Relaxed surfaces of BaCuP (P63/mmc)

Miller indices refer to the conventional cell with roughly a = 4.2 Å, c = 9.0 Å. A slab's termination, or an adsorbate's site, needn't be the most stable one. Unless it was free, the lattice is the bulk crystal's, which may come from another functional.

A (10-12) slab with N added as an adsorbate (Ba12Cu12NP12), relaxed in r2SCAN with the first 20 atoms held:
37
Lattice="8.3783 0 0 0 11.7247 0 0 0 22.4494" pbc="T T F"
Ba 2.095 9.283 6.758
Ba 6.284 9.283 6.758
Cu 2.095 0.752 6.942
Cu 6.284 0.752 6.942
P 0 6.958 6.852
P 4.189 6.958 6.852
Ba 0 3.822 7.235
Ba 4.189 3.822 7.235
P 0 0.346 7.503
P 4.189 0.346 7.503
Cu 2.095 6.206 7.643
Cu 6.284 6.206 7.643
Cu 0 10.556 9.383
Cu 4.189 10.556 9.383
P 2.095 4.583 9.592
P 6.284 4.583 9.592
Ba 2.095 1.372 9.975
Ba 6.284 1.372 9.975
Ba 0 7.234 9.975
Ba 4.189 7.234 9.975
P 2.094 9.881 10.342
P 6.285 9.881 10.342
Cu 4.189 3.904 10.536
Cu 0 3.922 10.559
Cu 2.134 8.424 12.257
Cu 6.244 8.424 12.257
P 0 2.382 12.399
P 4.189 2.366 12.42
Ba 0 10.796 12.703
Ba 4.189 10.772 12.789
Cu 2.089 1.985 12.988
Cu 6.29 1.985 12.988
P 4.189 7.638 13.124
Ba 2.164 5.171 13.171
Ba 6.214 5.171 13.171
P 0 7.814 13.186
N 0 6.271 13.664

A (10-12) slab with N added as an adsorbate (Ba12Cu12NP12), relaxed in r2SCAN with the first 20 atoms held:
37
Lattice="8.3783 0 0 0 11.7247 0 0 0 22.4494" pbc="T T F"
Ba 2.095 9.283 6.758
Ba 6.284 9.283 6.758
Cu 2.095 0.752 6.942
Cu 6.284 0.752 6.942
P 0 6.958 6.852
P 4.189 6.958 6.852
Ba 0 3.822 7.235
Ba 4.189 3.822 7.235
P 0 0.346 7.503
P 4.189 0.346 7.503
Cu 2.095 6.206 7.643
Cu 6.284 6.206 7.643
Cu 0 10.556 9.383
Cu 4.189 10.556 9.383
P 2.095 4.583 9.592
P 6.284 4.583 9.592
Ba 2.095 1.372 9.975
Ba 6.284 1.372 9.975
Ba 0 7.234 9.975
Ba 4.189 7.234 9.975
P 2.16 9.922 10.259
P 6.276 9.883 10.362
Cu 4.17 3.916 10.542
Cu 8.346 3.91 10.56
Cu 2.391 8.501 12.088
Cu 6.034 8.373 12.229
P 4.146 2.378 12.41
P 8.335 2.403 12.458
N 0.764 7.794 12.571
Ba 0.074 10.503 12.721
Ba 4.248 10.804 12.818
Cu 6.253 1.933 12.999
Cu 2.055 2.062 13.013
Ba 1.798 5.385 13.059
Ba 5.916 5.001 13.224
P 4.121 7.576 13.182
P 7.74 7.498 13.37

A (10-12) slab with N added as an adsorbate (Ba12Cu12NP12), relaxed in r2SCAN with the first 20 atoms held:
37
Lattice="8.3783 0 0 0 11.7247 0 0 0 22.4494" pbc="T T F"
Ba 2.095 9.283 6.758
Ba 6.284 9.283 6.758
Cu 2.095 0.752 6.942
Cu 6.284 0.752 6.942
P 0 6.958 6.852
P 4.189 6.958 6.852
Ba 0 3.822 7.235
Ba 4.189 3.822 7.235
P 0 0.346 7.503
P 4.189 0.346 7.503
Cu 2.095 6.206 7.643
Cu 6.284 6.206 7.643
Cu 0 10.556 9.383
Cu 4.189 10.556 9.383
P 2.095 4.583 9.592
P 6.284 4.583 9.592
Ba 2.095 1.372 9.975
Ba 6.284 1.372 9.975
Ba 0 7.234 9.975
Ba 4.189 7.234 9.975
P 2.095 9.884 10.04
P 6.284 9.843 10.166
Cu 0.004 3.898 10.531
Cu 4.185 3.898 10.531
N 2.095 9.444 11.659
P 0.001 2.144 12.44
P 4.188 2.144 12.44
Ba 4.235 10.356 12.687
Ba 8.332 10.356 12.687
Cu 2.095 7.866 12.755
Cu 2.095 1.69 13.008
Cu 6.284 1.675 13.012
Cu 6.284 7.741 12.958
Ba 6.284 4.736 13.153
Ba 2.095 4.8 13.214
P 0.013 7.111 13.283
P 4.176 7.111 13.283
